Relaxed crystal structures

Na2Rh(OH)6 (P-1), relaxed in r2SCAN+rVV10:
{"group": "P-1", "cell": {"a": 4.732, "b": 5.353, "c": 5.709, "alpha": 62.59, "beta": 85.31, "gamma": 89.06}, "sites": [["Na", "2i", 0.1056, 0.3231, 0.3528], ["Rh", "1a", 0, 0, 0], ["O", "2i", 0.2298, 0.7093, 0.9341], ["O", "2i", 0.2388, 0.9519, 0.2842], ["O", "2i", 0.2575, 0.3067, 0.7363], ["H", "2i", 0.2871, 0.4355, 0.8105], ["H", "2i", 0.3998, 0.8332, 0.2837], ["H", "2i", 0.4155, 0.8006, 0.8678]]}

NaOsO3 (Pnma), relaxed in r2SCAN+rVV10:
{"group": "Pnma", "cell": {"a": 5.362, "b": 7.538, "c": 5.29}, "sites": [["Na", "4c", 0.0421, 0.25, 0.9899], ["Os", "4b", 0, 0, 0.5], ["O", "4c", 0.4861, 0.25, 0.0842], ["O", "8d", 0.2933, 0.0427, 0.7049]]}

Na2TcO3 (C2/m), relaxed in r2SCAN+rVV10:
{"group": "C2/m", "cell": {"a": 5.401, "b": 9.347, "c": 5.61, "beta": 109}, "sites": [["Tc", "4g", 0.5, 0.1672, 0], ["Na", "2a", 0, 0, 0], ["Na", "2d", 0.5, 0, 0.5], ["Na", "4h", 0.5, 0.342, 0.5], ["O", "8j", 0.7461, 0.1833, 0.7908], ["O", "4i", 0.7056, 0, 0.2101]]}

Na2TcO3 (C2/m), no spin, relaxed in r2SCAN+rVV10:
{"group": "C2/m", "cell": {"a": 5.402, "b": 8.663, "c": 5.704, "beta": 106.95}, "sites": [["Tc", "4g", 0.5, 0.1411, 0], ["Na", "2a", 0, 0, 0], ["Na", "2d", 0.5, 0, 0.5], ["Na", "4h", 0.5, 0.334, 0.5], ["O", "8j", 0.7468, 0.1841, 0.7999], ["O", "4i", 0.7303, 0, 0.2379]]}

NaLaTc2O6 (Pmc21), relaxed in r2SCAN+rVV10:
{"group": "Pmc2_1", "cell": {"a": 7.8, "b": 5.526, "c": 5.529}, "sites": [["Na", "2a", 0, 0.7402, 0.02], ["La", "2b", 0.5, 0.7537, 0.967], ["Tc", "4c", 0.238, 0.2514, -0.0056], ["O", "2a", 0, 0.8295, 0.4788], ["O", "2b", 0.5, 0.6815, 0.5038], ["O", "4c", 0.2189, 0.4632, 0.2811], ["O", "4c", 0.2966, 0.0274, 0.7177]]}

NaLaTc2O6 (Pmn21), relaxed in r2SCAN+rVV10:
{"group": "Pmn2_1", "cell": {"a": 7.791, "b": 5.521, "c": 5.495}, "sites": [["Na", "2a", 0, 0.7844, 0.995], ["La", "2a", 0, 0.2814, 0.5077], ["Tc", "4b", 0.2492, 0.7515, 0.5018], ["O", "2a", 0, 0.2342, 0.0743], ["O", "2a", 0, 0.7381, 0.4251], ["O", "4b", 0.2121, 0.037, 0.7143], ["O", "4b", 0.2107, 0.5374, 0.7902]]}

NaAcTc2O6 (Pmn21), relaxed in r2SCAN+rVV10:
{"group": "Pmn2_1", "cell": {"a": 7.86, "b": 5.558, "c": 5.573}, "sites": [["Na", "2a", 0, 0.7701, 0.997], ["Ac", "2a", 0, 0.2631, 0.5032], ["Tc", "4b", 0.2496, 0.7504, 0.5012], ["O", "2a", 0, 0.2419, 0.0513], ["O", "2a", 0, 0.7462, 0.4372], ["O", "4b", 0.2232, 0.0209, 0.7304], ["O", "4b", 0.2179, 0.5273, 0.7787]]}

NaMoO2 (P-1), relaxed in r2SCAN+rVV10:
{"group": "P-1", "cell": {"a": 5.753, "b": 5.857, "c": 5.976, "alpha": 75.42, "beta": 75.92, "gamma": 60.11}, "sites": [["Mo", "2i", 0.7848, 0.222, -0.0008], ["Mo", "2i", 0.2534, 0.2084, -0.0056], ["Na", "1b", 0, 0, 0.5], ["Na", "1f", 0.5, 0, 0.5], ["Na", "1g", 0, 0.5, 0.5], ["Na", "1h", 0.5, 0.5, 0.5], ["O", "2i", 0.3838, 0.3776, 0.1885], ["O", "2i", 0.8821, 0.3895, 0.2126], ["O", "2i", 0.3787, 0.863, 0.2367], ["O", "2i", 0.8741, 0.8839, 0.2541]]}

NaAcTc2O6 (Pmma), relaxed in r2SCAN+rVV10:
{"group": "Pmma", "cell": {"a": 5.582, "b": 7.854, "c": 5.614}, "sites": [["Na", "2e", 0.25, 0, 0.2385], ["Ac", "2f", 0.25, 0.5, 0.2484], ["Tc", "4k", 0.25, 0.2378, 0.7491], ["O", "2e", 0.25, 0, 0.6847], ["O", "2f", 0.25, 0.5, 0.7964], ["O", "4g", 0, 0.2286, 0], ["O", "4h", 0, 0.287, 0.5]]}

NaAcTc2O6 (R32), relaxed in r2SCAN+rVV10:
{"group": "R32", "cell": {"a": 5.582, "c": 13.545}, "sites": [["Na", "3a", 0, 0, 0], ["Ac", "3b", 0, 0, 0.5], ["Tc", "6c", 0, 0, 0.2503], ["O", "9d", 0.4419, 0, 0], ["O", "9e", 0.5461, 0, 0.5]]}

NaAcTc2O6 (Cmcm), relaxed in r2SCAN+rVV10:
{"group": "Cmcm", "cell": {"a": 7.833, "b": 7.888, "c": 7.938}, "sites": [["Na", "4c", 0, 0.0054, 0.25], ["Ac", "4c", 0, 0.505, 0.25], ["Tc", "8d", 0.25, 0.25, 0], ["O", "8e", 0.2847, 0, 0], ["O", "8f", 0, 0.2311, 0.5406], ["O", "8g", 0.211, 0.2419, 0.25]]}
